Relaxed surfaces of H21Li21Pd16 (I4/mmm)

Miller indices refer to the conventional cell with roughly a = 2.9 Å, c = 131.8 Å. A slab's termination, or an adsorbate's site, needn't be the most stable one. Unless it was free, the lattice is the bulk crystal's, which may come from another functional.

A (118) slab (105 H, 105 Li and 80 Pd atoms), relaxed in r2SCAN with the first 180 atoms held:
290
Lattice="4.1387 0 0 2.0693 66.2501 0 0 0 29.4724" pbc="T T F"
Li 2.069 53.513 11.372
H 4.139 53.511 11.372
Li 2.069 4.873 11.504
H 4.139 4.87 11.504
Pd 2.069 37.646 11.46
Pd 4.139 55.248 11.591
Pd 4.139 6.607 11.722
H 2.069 39.345 11.674
Li 4.139 39.397 11.68
Li 2.069 56.982 11.809
H 4.139 56.985 11.809
Li 2.069 8.342 11.941
H 4.139 8.344 11.941
Pd 2.069 41.105 11.895
Pd 4.139 58.718 12.028
H 2.069 42.841 12.114
Li 4.139 42.847 12.115
Pd 4.139 10.077 12.159
Li 2.069 60.455 12.246
H 4.139 60.452 12.246
H 4.139 27.837 12.31
Li 2.069 27.865 12.314
Pd 2.069 44.581 12.333
Li 2.069 11.81 12.378
H 4.139 11.813 12.378
Pd 4.139 62.188 12.465
Pd 4.139 13.544 12.596
H 2.069 29.817 12.56
Li 4.139 29.815 12.559
H 2.069 46.324 12.553
Li 4.139 46.313 12.551
Li 2.069 63.923 12.683
H 4.139 63.923 12.683
Li 2.069 15.284 12.815
H 4.139 15.272 12.814
Li 2.069 31.782 12.807
H 4.139 31.78 12.807
Pd 2.069 48.052 12.77
Pd 4.139 65.659 12.902
Pd 4.139 17.016 13.033
H 2.069 49.784 12.988
Li 4.139 49.786 12.989
H 2.069 1.144 13.12
Li 4.139 1.142 13.12
Li 4.139 33.732 13.053
H 2.069 33.759 13.056
Pd 2.069 51.519 13.207
Pd 2.069 2.878 13.339
Li 2.069 18.749 13.251
H 4.139 18.755 13.252
H 4.139 35.692 13.299
Li 2.069 35.778 13.31
H 2.069 53.253 13.425
Li 4.139 53.254 13.425
Pd 4.139 20.491 13.471
Pd 4.139 37.387 13.513
H 2.069 4.612 13.557
Li 4.139 4.614 13.557
Pd 2.069 54.989 13.644
Li 2.069 22.199 13.686
H 4.139 22.251 13.693
Li 2.069 39.139 13.733
H 4.139 39.086 13.727
Pd 2.069 6.349 13.776
Pd 4.139 23.95 13.906
Pd 4.139 40.847 13.948
H 2.069 56.726 13.862
Li 4.139 56.723 13.862
H 2.069 8.085 13.994
Li 4.139 8.083 13.994
Li 2.069 25.56 14.109
H 4.139 25.646 14.12
Pd 2.069 58.46 14.081
Pd 2.069 9.819 14.213
Li 2.069 42.589 14.168
H 4.139 42.583 14.167
H 2.069 60.194 14.299
Li 4.139 60.196 14.299
H 2.069 11.554 14.431
Li 4.139 11.551 14.431
H 2.069 27.579 14.363
Li 4.139 27.606 14.367
Pd 4.139 44.322 14.386
Pd 2.069 61.929 14.518
Pd 2.069 13.286 14.649
Li 2.069 29.556 14.612
H 4.139 29.558 14.613
Li 2.069 46.054 14.604
H 4.139 46.066 14.606
H 2.069 63.665 14.736
Li 4.139 63.665 14.736
Pd 4.139 47.793 14.823
H 2.069 15.014 14.867
Li 4.139 15.025 14.868
H 2.069 31.521 14.86
Li 4.139 31.523 14.86
Li 2.069 49.528 15.042
H 4.139 49.525 15.041
Pd 2.069 65.4 14.955
Pd 2.069 16.757 15.086
Li 2.069 33.473 15.106
H 4.139 33.5 15.109
Li 2.069 0.883 15.173
H 4.139 0.886 15.173
H 2.069 18.496 15.305
Li 4.139 18.491 15.305
Pd 4.139 51.26 15.26
Pd 4.139 2.619 15.392
H 2.069 35.433 15.352
Li 4.139 35.519 15.363
Pd 2.069 20.232 15.524
Li 2.069 52.996 15.478
H 4.139 52.994 15.478
Li 2.069 4.356 15.61
H 4.139 4.353 15.61
Pd 2.069 37.129 15.566
Li 4.139 21.941 15.739
H 2.069 21.993 15.746
Pd 4.139 54.731 15.697
Pd 4.139 6.09 15.829
H 2.069 38.828 15.78
Li 4.139 38.88 15.787
Li 2.069 56.465 15.915
H 4.139 56.468 15.916
Li 2.069 7.825 16.047
H 4.139 7.826 16.047
Pd 2.069 23.692 15.96
Pd 2.069 40.588 16.002
Pd 4.139 58.201 16.134
Li 4.139 25.302 16.162
H 2.069 25.387 16.173
H 2.069 42.324 16.22
Li 4.139 42.33 16.221
Pd 4.139 9.56 16.266
Li 2.069 27.347 16.42
H 4.139 27.32 16.417
Pd 2.069 44.064 16.439
Li 2.069 59.937 16.353
H 4.139 59.935 16.352
Li 2.069 11.293 16.484
H 4.139 11.296 16.484
Pd 4.139 61.671 16.571
Pd 4.139 13.027 16.702
H 2.069 29.3 16.666
Li 4.139 29.298 16.666
H 2.069 45.807 16.659
Li 4.139 45.795 16.657
Li 2.069 63.406 16.789
H 4.139 63.406 16.789
Li 2.069 14.767 16.921
H 4.139 14.755 16.92
Li 2.069 31.264 16.913
H 4.139 31.262 16.913
Pd 2.069 47.535 16.876
Pd 4.139 65.142 17.008
Pd 4.139 16.499 17.139
H 2.069 49.267 17.094
Li 4.139 49.269 17.095
H 2.069 0.627 17.226
Li 4.139 0.625 17.226
H 2.069 33.242 17.162
Li 4.139 33.215 17.159
Pd 2.069 51.002 17.313
Pd 2.069 2.361 17.445
Li 2.069 18.232 17.358
H 4.139 18.238 17.358
H 2.069 52.736 17.531
Li 4.139 52.737 17.532
Pd 4.139 19.974 17.577
H 2.069 4.094 17.663
Li 4.139 4.097 17.663
Pd 2.069 54.472 17.75
Li 2.069 21.682 17.792
H 4.139 21.734 17.799
Pd 2.069 5.831 17.882
Pd 4.139 23.433 18.013
H 2.069 56.209 17.969
Li 4.139 56.206 17.968
H 2.069 7.568 18.1
Li 4.139 7.566 18.1
H 2.069 40.435 6.589
Li 4.139 37.307 6.856
H 2.069 37.168 6.984
Li 4.139 40.376 6.957
Pd 2.069 38.822 7.252
Pd 2.069 41.651 7.827
Li 4.139 43.414 7.936
H 2.069 43.389 8.11
Pd 2.069 45.118 8.307
H 2.069 46.859 8.395
Li 4.139 46.866 8.395
Pd 2.069 48.577 8.727
H 2.069 50.319 8.847
Li 4.139 50.321 8.82
H 4.139 36.404 8.944
Li 2.069 36.66 8.951
Pd 2.069 52.038 9.164
Pd 4.139 38.077 9.297
H 2.069 53.783 9.283
Li 4.139 53.787 9.257
H 4.139 39.723 9.617
Li 2.069 39.751 9.628
Pd 2.069 55.502 9.603
H 2.069 57.247 9.724
Li 4.139 57.253 9.697
Pd 4.139 41.423 9.839
Pd 2.069 58.969 10.043
H 4.139 43.128 10.107
Li 2.069 43.151 10.085
Li 4.139 60.719 10.136
H 2.069 60.716 10.166
Pd 4.139 44.863 10.293
Li 2.069 46.594 10.495
H 4.139 46.594 10.511
Pd 2.069 62.439 10.48
H 2.069 64.187 10.602
Li 4.139 64.189 10.572
Pd 4.139 48.325 10.722
Li 2.069 50.052 10.923
H 4.139 50.056 10.95
Pd 2.069 65.909 10.915
Li 2.069 1.409 11.006
H 4.139 1.406 11.034
Li 4.139 36.23 11.081
H 2.069 35.99 11.15
Pd 4.139 51.783 11.154
Pd 4.139 3.126 11.353
Pd 2.069 57.953 18.12
H 4.139 25.107 18.237
Pd 2.069 9.302 18.319
Li 2.069 25.018 18.265
H 2.069 27.011 18.434
H 2.069 59.674 18.438
H 2.069 11.033 18.524
Li 4.139 27.065 18.453
Li 4.139 59.671 18.466
Li 4.139 11.037 18.552
Li 2.069 29.047 18.65
H 4.139 29.014 18.637
Pd 2.069 61.421 18.557
Pd 2.069 12.769 18.751
H 2.069 30.986 18.859
Li 4.139 31.01 18.861
H 2.069 63.143 18.872
Li 4.139 63.142 18.901
H 2.069 14.507 18.961
Li 4.139 14.505 18.979
Pd 2.069 64.891 18.993
Li 2.069 32.961 19.101
H 4.139 32.965 19.086
Pd 2.069 16.246 19.179
Li 2.069 0.362 19.337
H 4.139 0.365 19.307
Pd 4.139 2.113 19.43
H 2.069 17.995 19.371
Li 4.139 17.964 19.39
Pd 2.069 19.719 19.635
H 4.139 3.837 19.747
Li 2.069 3.83 19.775
Li 4.139 21.389 19.827
Pd 4.139 5.584 19.869
H 2.069 21.447 19.866
Pd 2.069 23.123 20.118
Li 2.069 7.301 20.214
H 4.139 7.307 20.188
Pd 4.139 9.055 20.309
H 2.069 24.82 20.439
H 4.139 26.807 20.446
Li 2.069 26.886 20.388
Li 4.139 24.741 20.475
H 4.139 10.778 20.626
H 2.069 28.795 20.619
Li 4.139 28.82 20.59
Li 2.069 10.776 20.651
Pd 4.139 12.527 20.744
H 4.139 30.738 20.827
Li 2.069 30.779 20.797
Li 4.139 32.648 20.958
H 2.069 32.692 21.032
Li 2.069 14.245 21.069
H 4.139 14.255 21.063
Pd 4.139 16.003 21.161
H 4.139 17.744 21.368
Li 2.069 17.714 21.518
Pd 4.139 19.488 21.639
Pd 4.139 22.384 22.146
Li 2.069 20.82 22.411
H 4.139 24.038 22.396
Li 2.069 23.866 22.569
H 4.139 20.775 22.807

A (116) slab (105 H, 105 Li and 80 Pd atoms), relaxed in r2SCAN with the first 144 atoms held:
290
Lattice="4.1387 0 0 0 66.0235 0 0 0 27.7736" pbc="T T F"
Pd 2.069 59.439 11.333
H 0 16.233 11.41
Li 2.069 16.244 11.411
Pd 0 38.359 11.421
Li 0 61.181 11.498
H 2.069 61.178 11.498
Pd 0 17.982 11.575
H 0 40.064 11.582
Li 2.069 40.116 11.587
H 0 19.727 11.74
Li 2.069 19.722 11.739
Pd 0 41.83 11.749
Pd 2.069 62.92 11.662
Li 0 64.661 11.827
H 2.069 64.661 11.827
Pd 0 21.469 11.904
H 0 43.572 11.913
Li 2.069 43.578 11.914
Pd 2.069 0.379 11.991
H 0 23.236 12.071
Li 2.069 23.183 12.066
Pd 0 45.317 12.078
Li 0 2.119 12.155
H 2.069 2.121 12.156
Pd 0 24.941 12.232
H 0 47.067 12.243
Li 2.069 47.055 12.242
Pd 2.069 3.861 12.32
H 0 26.642 12.393
Li 2.069 26.556 12.385
Pd 0 48.801 12.407
Li 0 5.603 12.484
H 2.069 5.6 12.484
Pd 2.069 7.343 12.649
Li 0 28.609 12.579
H 2.069 28.582 12.576
H 0 50.538 12.571
Li 2.069 50.541 12.572
Pd 0 52.28 12.736
Li 0 9.084 12.813
H 2.069 9.086 12.813
H 0 30.568 12.764
Li 2.069 30.566 12.764
Li 0 32.539 12.95
H 2.069 32.537 12.95
H 0 54.019 12.9
Li 2.069 54.021 12.9
Pd 2.069 10.825 12.978
Li 0 12.564 13.142
H 2.069 12.567 13.142
H 0 34.523 13.137
Li 2.069 34.496 13.135
Pd 0 55.762 13.065
H 0 57.505 13.229
Li 2.069 57.502 13.229
Pd 2.069 14.304 13.306
Li 0 36.549 13.329
H 2.069 36.463 13.321
Pd 0 59.244 13.394
Li 0 16.05 13.471
H 2.069 16.038 13.47
Pd 2.069 38.164 13.481
Pd 2.069 17.788 13.635
Li 0 39.922 13.647
H 2.069 39.869 13.642
H 0 60.984 13.558
Li 2.069 60.986 13.558
Pd 0 62.726 13.722
Li 0 19.527 13.8
H 2.069 19.533 13.8
Pd 2.069 41.636 13.809
H 0 64.467 13.887
Li 2.069 64.467 13.887
Pd 2.069 21.275 13.965
Li 0 43.383 13.974
H 2.069 43.378 13.974
Pd 0 0.185 14.051
Li 0 22.989 14.126
H 2.069 23.041 14.131
Pd 2.069 45.123 14.138
H 0 1.926 14.216
Li 2.069 1.924 14.216
Pd 2.069 24.746 14.292
Li 0 46.861 14.303
H 2.069 46.872 14.304
Pd 0 3.666 14.38
Li 0 26.361 14.445
H 0 5.406 14.544
Li 2.069 5.408 14.545
H 2.069 26.447 14.453
Pd 2.069 48.606 14.467
H 0 28.387 14.636
Li 2.069 28.414 14.639
Li 0 50.346 14.632
H 2.069 50.344 14.631
Pd 0 7.149 14.709
Li 0 30.371 14.824
H 2.069 30.373 14.824
Pd 2.069 52.085 14.796
H 0 8.891 14.874
Li 2.069 8.89 14.873
Pd 0 10.631 15.038
H 0 32.343 15.01
Li 2.069 32.345 15.01
Li 0 53.826 14.96
H 2.069 53.825 14.96
Pd 2.069 55.567 15.125
H 0 12.372 15.202
Li 2.069 12.369 15.202
Li 0 34.302 15.195
H 2.069 34.329 15.197
Li 0 57.307 15.289
H 2.069 57.31 15.289
Pd 0 14.11 15.366
H 0 36.268 15.381
Li 2.069 36.354 15.389
H 0 15.843 15.53
Li 2.069 15.855 15.531
Pd 0 37.97 15.541
Pd 2.069 59.05 15.454
Li 0 60.792 15.618
H 2.069 60.789 15.618
Pd 0 17.593 15.695
H 0 39.674 15.702
Li 2.069 39.727 15.707
Pd 2.069 62.531 15.783
H 0 19.338 15.86
Li 2.069 19.332 15.86
Pd 0 41.441 15.869
Li 0 64.272 15.947
H 2.069 64.272 15.947
Pd 0 21.08 16.025
H 0 43.183 16.034
Li 2.069 43.189 16.034
Pd 2.069 66.014 16.111
H 0 22.847 16.192
Li 2.069 22.794 16.187
Pd 0 44.928 16.199
Li 0 1.729 16.276
H 2.069 1.732 16.276
Pd 2.069 3.472 16.44
Pd 0 24.552 16.353
H 0 46.678 16.364
Li 2.069 46.666 16.363
H 0 40.896 6.527
Li 2.069 37.821 6.872
Li 2.069 40.864 6.913
H 0 37.651 7.042
Pd 0 39.312 7.247
Pd 0 42.202 7.674
Li 2.069 43.976 7.737
H 0 43.954 7.892
Pd 0 45.697 8.042
H 0 47.446 8.085
Li 2.069 47.454 8.079
Pd 0 49.181 8.351
H 0 50.93 8.414
Li 2.069 50.932 8.39
Pd 0 52.662 8.675
H 0 54.413 8.739
Li 2.069 54.418 8.716
H 2.069 33.109 8.852
Li 0 33.193 8.899
H 2.069 36.934 9.018
Li 0 37.035 8.992
Pd 0 56.145 9.004
Li 2.069 57.9 9.048
H 0 35.039 9.12
H 0 57.895 9.073
Li 2.069 34.966 9.165
Pd 2.069 38.628 9.305
Pd 0 59.628 9.338
H 0 61.378 9.41
Li 2.069 61.38 9.38
H 2.069 40.305 9.513
Li 0 40.359 9.541
Pd 2.069 42.034 9.684
Pd 0 63.11 9.671
H 0 64.861 9.738
Li 2.069 64.861 9.708
Li 0 43.791 9.875
H 2.069 43.762 9.895
Pd 0 0.569 9.999
Li 2.069 2.321 10.034
Pd 2.069 45.513 10.031
H 0 2.319 10.064
Li 0 47.258 10.179
H 2.069 47.256 10.197
Pd 0 4.049 10.327
H 0 5.8 10.394
Li 2.069 5.801 10.366
Pd 2.069 48.999 10.351
Li 0 50.736 10.496
H 2.069 50.742 10.524
H 0 28.922 10.584
Li 2.069 28.96 10.609
Pd 0 7.53 10.656
H 0 9.28 10.723
Li 2.069 9.282 10.694
Pd 2.069 52.477 10.675
H 0 32.726 10.819
Li 2.069 32.682 10.781
Li 0 54.218 10.825
H 2.069 54.217 10.849
Li 0 30.744 10.872
H 2.069 30.786 10.855
Pd 0 11.01 10.983
H 0 12.756 11.045
Li 2.069 12.766 11.018
Pd 2.069 55.957 11.004
Li 0 34.746 11.1
H 2.069 34.786 11.106
Li 2.069 36.789 11.23
Li 0 57.699 11.154
H 2.069 57.693 11.18
Pd 0 14.488 11.315
H 0 36.682 11.261
Li 2.069 26.121 16.543
H 0 26.228 16.513
Pd 0 48.422 16.459
Li 0 5.211 16.62
H 2.069 5.217 16.594
H 2.069 28.124 16.668
Li 0 28.164 16.674
H 0 50.155 16.729
Pd 2.069 6.953 16.77
Li 2.069 50.144 16.755
Pd 0 51.9 16.791
Li 0 8.692 16.949
H 2.069 8.693 16.925
H 2.069 32.125 16.919
Li 0 32.166 16.902
H 0 30.185 16.955
Li 2.069 30.228 16.992
Pd 2.069 10.433 17.099
H 0 53.631 17.051
Li 2.069 53.628 17.079
Pd 0 55.38 17.118
H 0 33.989 17.19
Li 2.069 33.95 17.164
Li 0 12.175 17.277
H 2.069 12.169 17.25
Pd 2.069 13.911 17.422
H 0 57.111 17.38
Li 2.069 57.109 17.408
Pd 0 58.861 17.446
Li 0 15.653 17.595
H 2.069 15.655 17.577
Pd 2.069 17.397 17.742
H 0 60.591 17.709
Li 2.069 60.59 17.74
Pd 0 62.342 17.775
Li 0 19.119 17.899
H 2.069 19.148 17.879
H 0 64.073 18.036
Pd 2.069 20.876 18.089
Li 2.069 64.072 18.066
Pd 0 65.824 18.103
Li 0 22.551 18.233
H 2.069 22.605 18.261
H 0 1.532 18.363
Li 2.069 1.53 18.394
Pd 0 3.283 18.435
Pd 2.069 24.282 18.468
Li 2.069 27.945 18.609
H 0 5.016 18.7
Li 2.069 5.01 18.725
H 0 27.871 18.653
Pd 0 6.766 18.77
Li 0 25.876 18.781
H 2.069 25.976 18.756
Li 0 29.717 18.874
H 2.069 29.801 18.922
H 0 8.498 19.035
Li 2.069 8.492 19.058
Pd 0 10.248 19.099
H 0 11.98 19.36
Li 2.069 11.978 19.384
Pd 0 13.73 19.422
H 0 15.465 19.689
Li 2.069 15.456 19.695
Pd 0 17.213 19.731
H 0 18.956 19.882
Li 2.069 18.934 20.037
Pd 0 20.708 20.1
Pd 0 23.598 20.527
H 0 25.259 20.732
Li 2.069 22.046 20.861
Li 2.069 25.089 20.902
H 0 22.014 21.247

A (101) slab (84 H, 84 Li and 64 Pd atoms), relaxed in r2SCAN with the first 91 atoms held:
232
Lattice="2.9265 0 0 -1.4632 65.7473 0 0 0 25.9051" pbc="T T F"
Pd 1.463 49.885 10.789
H 1.463 51.63 10.828
Pd 1.463 53.378 10.867
H 1.463 55.125 10.906
Pd 1.463 56.875 10.945
H 1.463 58.625 10.984
Pd 1.463 60.372 11.023
H 1.463 62.119 11.062
Pd 1.463 63.868 11.1
H 1.463 65.617 11.139
Pd 0 1.618 11.178
H 0 3.367 11.217
Pd 0 5.114 11.256
H 0 6.861 11.295
Pd 0 8.612 11.334
H 0 10.361 11.373
Pd 0 12.108 11.412
H 0 13.857 11.451
Pd 0 15.602 11.49
H 0 17.343 11.528
Pd 0 19.1 11.567
H 0 20.852 11.607
Pd 0 22.602 11.645
H 0 24.376 11.685
Pd 0 26.088 11.723
H 0 27.796 11.761
Li 0 29.771 11.805
H 0 31.738 11.849
Li 0 33.718 11.893
H 0 35.71 11.937
Li 0 37.745 11.983
Li 0 41.131 12.058
Li 0 44.608 12.135
Li 0 48.1 12.213
Li 0 51.6 12.291
Li 0 55.094 12.369
Li 0 58.59 12.447
Li 0 62.089 12.524
Li 0 65.584 12.602
Li 1.463 3.332 12.68
Li 1.463 6.831 12.758
Li 1.463 10.327 12.836
Li 1.463 13.822 12.914
Li 1.463 17.322 12.992
Li 1.463 20.814 13.069
Li 1.463 24.29 13.147
Li 1.463 27.677 13.222
H 1.463 29.711 13.267
Li 1.463 31.704 13.312
H 1.463 33.683 13.356
Li 1.463 35.651 13.4
H 1.463 37.626 13.444
Pd 1.463 39.334 13.482
H 1.463 41.046 13.52
Pd 1.463 42.82 13.559
H 1.463 44.569 13.598
Pd 1.463 46.322 13.637
H 1.463 48.079 13.676
Pd 1.463 49.82 13.715
H 1.463 51.565 13.754
Pd 1.463 53.313 13.793
H 1.463 55.06 13.832
Pd 1.463 56.81 13.871
H 1.463 58.56 13.91
Pd 1.463 60.307 13.948
H 1.463 62.054 13.987
Pd 1.463 63.803 14.026
Pd 0 1.553 14.104
H 0 3.302 14.143
H 1.463 65.552 14.065
Pd 0 5.049 14.182
H 0 6.796 14.221
Pd 0 8.546 14.26
H 0 10.296 14.299
Pd 0 12.043 14.338
H 0 13.792 14.377
Pd 0 15.537 14.415
H 0 17.278 14.454
Pd 0 19.035 14.493
H 0 20.787 14.532
Pd 0 22.537 14.571
H 0 24.31 14.611
Pd 0 26.022 14.649
H 0 27.731 14.687
Li 0 29.706 14.731
H 0 31.673 14.775
Li 0 33.653 14.819
H 0 35.645 14.863
Li 0 37.679 14.908
Li 0 41.066 14.984
Li 0 44.543 15.061
Li 1.463 17.437 7.264
Li 1.463 20.917 7.329
Li 1.463 24.404 7.347
Li 1.463 27.995 7.461
H 1.463 29.948 7.594
H 1.463 37.81 7.612
Pd 1.463 39.519 7.611
H 1.463 41.24 7.638
Li 1.463 31.892 7.724
H 1.463 33.845 7.698
Pd 1.463 42.99 7.733
Li 1.463 35.812 7.756
H 1.463 44.714 7.806
Pd 1.463 46.46 7.849
H 1.463 48.208 7.886
Pd 1.463 49.951 7.917
H 1.463 51.701 7.945
Pd 1.463 53.448 7.99
H 1.463 55.193 8.025
Pd 1.463 56.942 8.071
H 1.463 58.688 8.106
Pd 1.463 60.435 8.148
H 1.463 62.183 8.183
Pd 1.463 63.929 8.226
Pd 0 1.676 8.303
H 0 3.421 8.336
H 1.463 65.677 8.26
Pd 0 5.166 8.379
H 0 6.91 8.414
Pd 0 8.652 8.455
H 0 10.391 8.489
Pd 0 12.134 8.513
H 0 13.862 8.529
H 0 17.344 8.523
Pd 0 15.619 8.551
Pd 0 19.135 8.641
H 0 20.897 8.62
H 0 24.473 8.644
Pd 0 22.67 8.699
Pd 0 26.192 8.716
H 0 27.893 8.721
Li 0 29.903 8.848
Li 0 33.826 8.947
H 0 31.845 8.98
H 0 35.84 9.01
Li 0 37.888 8.959
Li 0 41.213 9.026
Li 0 44.685 9.16
Li 0 48.175 9.231
Li 0 51.668 9.293
Li 0 55.163 9.374
Li 0 58.659 9.454
Li 0 62.153 9.53
Li 0 65.648 9.608
Li 1.463 3.396 9.686
Li 1.463 6.886 9.765
Li 1.463 10.379 9.841
Li 1.463 13.835 9.913
Li 1.463 17.331 10.066
Li 1.463 20.878 10.151
Li 1.463 24.381 10.205
Li 1.463 27.749 10.303
H 1.463 29.78 10.387
Li 1.463 31.789 10.462
H 1.463 33.776 10.495
Li 1.463 35.74 10.532
H 1.463 37.713 10.542
Pd 1.463 39.417 10.545
H 1.463 41.125 10.604
Pd 1.463 42.891 10.628
H 1.463 44.632 10.709
Pd 1.463 46.388 10.721
H 1.463 48.143 10.788
Li 0 48.035 15.124
Li 0 51.536 15.206
Li 0 55.029 15.282
Li 0 58.527 15.359
Li 0 62.026 15.438
Li 0 65.522 15.516
Li 1.463 3.274 15.594
Li 1.463 6.776 15.674
Li 1.463 10.278 15.749
Li 1.463 13.815 15.842
Li 1.463 17.304 15.984
Li 1.463 20.759 16.051
Li 1.463 24.235 16.173
Li 1.463 27.545 16.249
H 1.463 29.601 16.225
Li 1.463 31.616 16.295
H 1.463 33.596 16.273
Li 1.463 35.541 16.387
H 1.463 37.536 16.492
Pd 1.463 39.234 16.486
Pd 1.463 42.74 16.51
H 1.463 40.952 16.556
H 1.463 44.497 16.599
Pd 1.463 46.255 16.576
H 1.463 48.012 16.675
Pd 1.463 49.751 16.657
Pd 1.463 53.247 16.735
H 1.463 51.494 16.757
H 1.463 54.994 16.83
Pd 1.463 56.747 16.81
H 1.463 58.497 16.909
Pd 1.463 60.244 16.888
Pd 0 1.496 17.044
H 1.463 61.991 16.989
Pd 1.463 63.742 16.968
H 0 3.246 17.142
Pd 0 4.997 17.124
H 1.463 65.492 17.066
H 0 6.746 17.224
Pd 0 8.506 17.2
H 0 10.266 17.29
Pd 0 12.017 17.271
H 0 13.793 17.383
Pd 0 15.528 17.352
H 0 17.281 17.371
Pd 0 19.009 17.386
H 0 20.755 17.409
Pd 0 22.469 17.476
Li 0 29.619 17.482
Li 0 33.551 17.529
H 0 24.212 17.567
Pd 0 25.93 17.601
H 0 27.635 17.609
H 0 31.592 17.556
H 0 35.494 17.649
Li 0 37.451 17.758
Li 0 41.006 17.861
Li 0 44.477 17.891
Li 0 47.964 17.974
Li 0 51.473 18.055
Li 0 54.969 18.127
Li 0 58.464 18.206
Li 0 61.963 18.285
Li 1.463 3.217 18.44
Li 0 65.462 18.361
Li 1.463 6.726 18.516
Li 1.463 10.236 18.589
Li 1.463 13.723 18.641
